Relaxed structures from a DFT study of the aqueous equilibrium [Si(C6H5O2)(OH)3] ⇌ [Si(C6H4O2)(OH)3]⁻ + H⁺; ligand, in any protonation state: catecholate

They can include metastable forms and fragments. Learned potentials proposed many of the starting structures.

A dissolved species (6 C, 8 H, 5 O and 1 Si atoms, singlet), relaxed in B3LYP-D4 in a continuum of water:
20
pbc="F F F"
Si -2.287 -0.895 -0.234
O -1.002 -0.691 0.778
C 0.214 -0.078 0.652
C 0.883 0.356 1.797
C 2.138 0.965 1.692
C 2.725 1.142 0.435
C 2.059 0.708 -0.716
C 0.808 0.097 -0.611
O 0.098 -0.355 -1.689
H 0.405 0.208 2.768
H 2.653 1.301 2.595
H 3.704 1.618 0.344
H 2.502 0.836 -1.707
O -2.616 0.489 -1.042
O -3.577 -1.27 0.684
O -2.121 -2.216 -1.179
H -1.92 0.816 -1.636
H 0.564 -0.171 -2.521
H -3.893 -0.635 1.343
H -1.338 -2.227 -1.753

A dissolved species (6 C, 8 H, 5 O and 1 Si atoms, singlet), relaxed in B3LYP-D4 in a continuum of water:
20
pbc="F F F"
Si -2.292 -0.791 -0.132
O -0.794 -1.03 0.512
C 0.305 -0.204 0.453
C 0.721 0.491 1.589
C 1.863 1.297 1.542
C 2.589 1.406 0.352
C 2.175 0.713 -0.79
C 1.035 -0.094 -0.746
O 0.578 -0.791 -1.832
H 0.138 0.387 2.506
H 2.182 1.838 2.436
H 3.483 2.033 0.305
H 2.731 0.789 -1.728
O -3.077 -2.214 -0.002
O -2.143 -0.218 -1.649
O -3.173 0.323 0.663
H -2.666 -3.02 -0.35
H 1.15 -0.64 -2.602
H -1.271 -0.384 -2.064
H -3.533 0.108 1.537

A dissolved species (6 C, 8 H, 5 O and 1 Si atoms, singlet), relaxed in B3LYP-D4 in a continuum of water:
20
pbc="F F F"
Si -1.264 -1.277 1.568
O 0.185 -0.578 1.234
C 0.614 0.023 0.074
C 1.591 -0.59 -0.712
C 2.062 0.04 -1.868
C 1.551 1.288 -2.237
C 0.571 1.906 -1.453
C 0.099 1.28 -0.296
O -0.858 1.835 0.509
H 1.974 -1.564 -0.4
H 2.828 -0.447 -2.477
H 1.912 1.788 -3.138
H 0.162 2.881 -1.729
O -2.477 -0.416 0.904
O -1.445 -2.764 0.921
O -1.235 -1.314 3.199
H -1.141 2.696 0.161
H -2.28 0.534 0.78
H -0.934 -3.502 1.287
H -1.913 -1.818 3.673

A dissolved species (6 C, 8 H, 5 O and 1 Si atoms, singlet), relaxed in B3LYP-D4 in a continuum of water:
20
pbc="F F F"
Si -2.233 -0.918 -0.2
O -0.944 -0.721 0.801
C 0.254 -0.073 0.691
C 0.952 0.267 1.851
C 2.189 0.913 1.766
C 2.731 1.222 0.515
C 2.037 0.883 -0.651
C 0.803 0.236 -0.568
O 0.071 -0.128 -1.664
H 0.508 0.017 2.817
H 2.726 1.174 2.681
H 3.696 1.728 0.44
H 2.444 1.115 -1.639
O -2.024 -2.142 -1.263
O -2.671 0.492 -0.906
O -3.411 -1.366 0.831
H -1.335 -2.013 -1.935
H 0.501 0.158 -2.486
H -2.048 0.855 -1.556
H -4.248 -1.698 0.475

A dissolved species (6 C, 8 H, 5 O and 1 Si atoms, singlet), relaxed in B3LYP-D4 in a continuum of water:
20
pbc="F F F"
Si 0.056 1.248 1.406
O -0.106 1.484 -0.327
C -0.101 0.3 -0.991
C -0.209 0.117 -2.365
C -0.182 -1.198 -2.864
C -0.05 -2.292 -2.003
C 0.06 -2.104 -0.613
C 0.032 -0.804 -0.13
O 0.125 -0.436 1.188
H -0.311 0.977 -3.031
H -0.265 -1.362 -3.941
H -0.031 -3.306 -2.409
H 0.163 -2.948 0.073
O 1.459 2.091 1.616
O -1.372 1.941 1.859
O 0.24 0.857 3.313
H 1.845 2.433 0.796
H -1.928 2.227 1.118
H -0.491 0.36 3.722
H 1.063 0.413 3.584

A dissolved species (6 C, 8 H, 5 O and 1 Si atoms, singlet), relaxed in B3LYP-D4 in a continuum of water:
20
pbc="F F F"
Si 1.669 -0.22 -0.732
O 0.386 -1.201 -0.212
C -0.684 -0.476 0.246
C -1.863 -1.002 0.752
C -2.858 -0.101 1.171
C -2.658 1.28 1.077
C -1.459 1.805 0.562
C -0.477 0.912 0.148
O 0.736 1.224 -0.375
H -2.004 -2.083 0.818
H -3.797 -0.489 1.574
H -3.442 1.966 1.407
H -1.295 2.882 0.484
O 1.939 0.083 -2.332
O 2.497 -1.947 -1.13
O 2.923 0.05 0.311
H 1.594 0.934 -2.642
H 2.564 -2.578 -0.391
H 3.376 -1.914 -1.547
H 2.852 0.876 0.813

A dissolved species (6 C, 8 H, 5 O and 1 Si atoms, singlet), relaxed in B3LYP-D4 in a continuum of water:
20
pbc="F F F"
Si 0.394 0.22 2.256
O -2.254 0.057 0.004
C -1.184 0.044 -0.84
C -1.381 -0.386 -2.159
C -0.324 -0.396 -3.072
C 0.951 0.022 -2.677
C 1.158 0.458 -1.366
C 0.101 0.479 -0.453
O 0.314 0.983 0.813
H -2.38 -0.716 -2.451
H -0.501 -0.736 -4.095
H 1.783 0.013 -3.384
H 2.139 0.801 -1.03
O -1.145 -0.26 2.542
O 0.8 1.292 3.407
O 1.447 -1.01 2.096
H -1.978 0.024 0.945
H -1.363 -0.982 3.151
H 1.708 1.631 3.448
H 1.715 -1.537 2.865

A dissolved species with 12 outer waters (6 C, 32 H, 17 O and 1 Si atoms, singlet), relaxed in B3LYP-D4 in a continuum of water:
56
pbc="F F F"
Si -1.307 1.182 -0.238
O -0.486 2.23 0.731
C 0.876 2.363 0.853
C 1.459 2.412 2.118
C 2.846 2.545 2.246
C 3.646 2.622 1.101
C 3.062 2.578 -0.172
C 1.674 2.456 -0.305
O 1.035 2.435 -1.502
H 0.813 2.335 2.995
H 3.298 2.582 3.239
H 4.73 2.723 1.191
H 3.676 2.652 -1.073
O -0.436 -0.184 -0.435
O -1.742 1.839 -1.68
O -2.678 0.869 0.567
H 0.1 -0.35 -1.278
H 1.621 2.113 -2.246
H -1 2.209 -2.188
H -3.244 0.097 0.255
O -2.79 0.205 3.275
H -1.879 -0.064 3.543
H -2.69 0.533 2.355
O 2.782 -2.336 -1.435
H 3.106 -1.749 -0.712
H 3.553 -2.488 -2.002
O -4.671 -1.652 2.527
H -3.962 -1.059 2.886
H -4.433 -2.543 2.827
O -1.73 -2.666 -0.59
H -1.209 -1.854 -0.406
H -1.401 -3.337 0.027
O 0.851 -0.825 -2.596
H 1.529 -1.46 -2.247
H 0.119 -1.357 -2.999
O -1.424 -2.167 -3.35
H -2.101 -1.451 -3.311
H -1.504 -2.581 -2.465
O -3.365 -0.17 -2.955
H -3.825 -0.497 -2.161
H -2.852 0.6 -2.635
O 0.961 -1.326 1.689
H 0.448 -0.93 0.953
H 1.891 -1.103 1.47
O -4.075 -1.255 -0.142
H -4.395 -1.47 0.768
H -3.332 -1.886 -0.293
O 2.24 1.305 -3.551
H 1.771 0.46 -3.336
H 3.184 1.103 -3.47
O -0.186 -0.443 3.984
H 0.28 -0.763 3.168
H -0.145 -1.186 4.605
O 3.492 -0.686 0.684
H 4.301 -0.887 1.181
H 3.521 0.276 0.532

A dissolved species (6 C, 7 H, 5 O and 1 Si atoms, charge -1, singlet), relaxed in B3LYP-D4 in a continuum of water:
19
pbc="F F F"
Si -1.754 -1.099 -0.62
O -0.505 0.058 -1.399
C 0.399 0.496 -0.512
C 1.487 1.333 -0.763
C 2.328 1.688 0.308
C 2.086 1.212 1.6
C 0.989 0.366 1.856
C 0.163 0.021 0.795
O -0.936 -0.779 0.872
H 1.672 1.703 -1.774
H 3.182 2.344 0.122
H 2.749 1.496 2.421
H 0.786 -0.014 2.859
O -1.162 -2.358 -1.569
O -2.917 -2.084 0.171
O -2.983 -0.116 -1.207
H -0.415 -2.086 -2.122
H -2.531 -2.82 0.662
H -2.637 0.64 -1.702

A dissolved species (6 C, 9 H, 6 O and 1 Si atoms, charge -1, singlet), relaxed in B3LYP-D4 in a continuum of water:
22
pbc="F F F"
Si -1.006 0.955 1.648
O -1.539 -0.406 -1.64
C -0.214 -0.685 -1.477
C 0.563 -0.951 -2.611
C 1.92 -1.267 -2.492
C 2.512 -1.315 -1.225
C 1.739 -1.054 -0.089
C 0.373 -0.744 -0.187
O -0.373 -0.567 0.925
H 0.082 -0.906 -3.592
H 2.51 -1.471 -3.389
H 3.572 -1.557 -1.118
H 2.182 -1.096 0.909
O -1.236 0.103 3.087
O 0.425 1.736 1.216
O -2.277 0.905 0.51
O -1.594 2.434 2.39
H -0.978 -0.827 3.002
H -1.898 0.048 -0.828
H -2.83 1.699 0.506
H -2.362 2.303 2.962
H 0.429 2.662 1.493

A dissolved species (6 C, 7 H, 5 O and 1 Si atoms, charge -1, singlet), relaxed in B3LYP-D4 in a continuum of water:
19
pbc="F F F"
Si 1.91 -0.293 0.777
O 0.438 0.718 1.238
C -0.595 0.53 0.404
C -1.84 1.157 0.453
C -2.804 0.819 -0.515
C -2.527 -0.125 -1.507
C -1.27 -0.759 -1.559
C -0.322 -0.42 -0.602
O 0.934 -0.934 -0.505
H -2.053 1.894 1.231
H -3.783 1.305 -0.486
H -3.287 -0.377 -2.251
H -1.037 -1.499 -2.328
O 3.221 -1.327 0.333
O 1.871 -0.927 2.334
O 2.786 1.114 0.473
H 3.513 -1.226 -0.583
H 2.585 -1.563 2.487
H 2.259 1.915 0.605

A dissolved species (6 C, 7 H, 5 O and 1 Si atoms, charge -1, singlet), relaxed in B3LYP-D4 in a continuum of water:
19
pbc="F F F"
Si 1.898 -0.277 0.669
O 0.478 0.828 1.066
C -0.59 0.587 0.292
C -1.842 1.195 0.371
C -2.838 0.809 -0.545
C -2.584 -0.166 -1.515
C -1.32 -0.782 -1.595
C -0.341 -0.396 -0.689
O 0.927 -0.882 -0.629
H -2.035 1.957 1.131
H -3.823 1.28 -0.494
H -3.369 -0.455 -2.218
H -1.105 -1.543 -2.348
O 3.16 -1.325 0.118
O 1.701 -0.995 2.181
O 2.896 1.081 0.583
H 4.028 -1.095 0.475
H 2.325 -1.72 2.327
H 2.432 1.897 0.821

A dissolved species with 12 outer waters (6 C, 31 H, 17 O and 1 Si atoms, charge -1, singlet), relaxed in B3LYP-D4 in a continuum of water:
55
pbc="F F F"
Si 0.193 -0.03 0.477
O 1.443 0.962 -0.463
C 2.507 1.297 0.283
C 3.637 2 -0.132
C 4.65 2.254 0.811
C 4.529 1.816 2.133
C 3.388 1.106 2.551
C 2.395 0.858 1.615
O 1.228 0.187 1.846
H 3.724 2.342 -1.166
H 5.542 2.804 0.501
H 5.326 2.023 2.852
H 3.278 0.758 3.58
O 0.485 -1.36 -0.514
O -0.962 -0.88 1.444
O -0.986 1.071 0.062
H 1.239 -1.312 -1.153
H -0.677 -1.714 1.866
H -0.801 1.742 -0.634
O -3.782 3.28 -1.31
H -4.361 2.971 -2.023
H -3.829 2.574 -0.617
O -3.574 1.388 0.67
H -2.601 1.285 0.493
H -3.905 0.49 0.481
O -1.733 -1.621 -2.213
H -2.432 -1.562 -1.524
H -0.909 -1.612 -1.678
O 2.483 -1.435 -2.389
H 2.279 -2.149 -3.012
H 2.219 -0.601 -2.852
O -1.097 2.854 -2.017
H -2.035 3.072 -1.811
H -1.158 2.127 -2.676
O -2.436 0.556 3.26
H -3.014 0.999 2.612
H -1.846 0.021 2.675
O -0.409 -3.436 2.591
H -0.263 -3.787 1.675
H -1.247 -3.814 2.896
O 0.127 -4.003 -0.005
H -0.633 -4.295 -0.53
H 0.232 -3.041 -0.22
O -1.156 0.605 -3.667
H -1.567 0.549 -4.542
H -1.449 -0.204 -3.17
O 1.578 1.012 -3.186
H 1.518 1.127 -2.207
H 0.647 0.862 -3.461
O 1.449 -1.759 3.862
H 1.379 -1.034 3.206
H 0.817 -2.424 3.522
O -3.292 -1.414 0.114
H -2.461 -1.27 0.64
H -3.675 -2.235 0.456
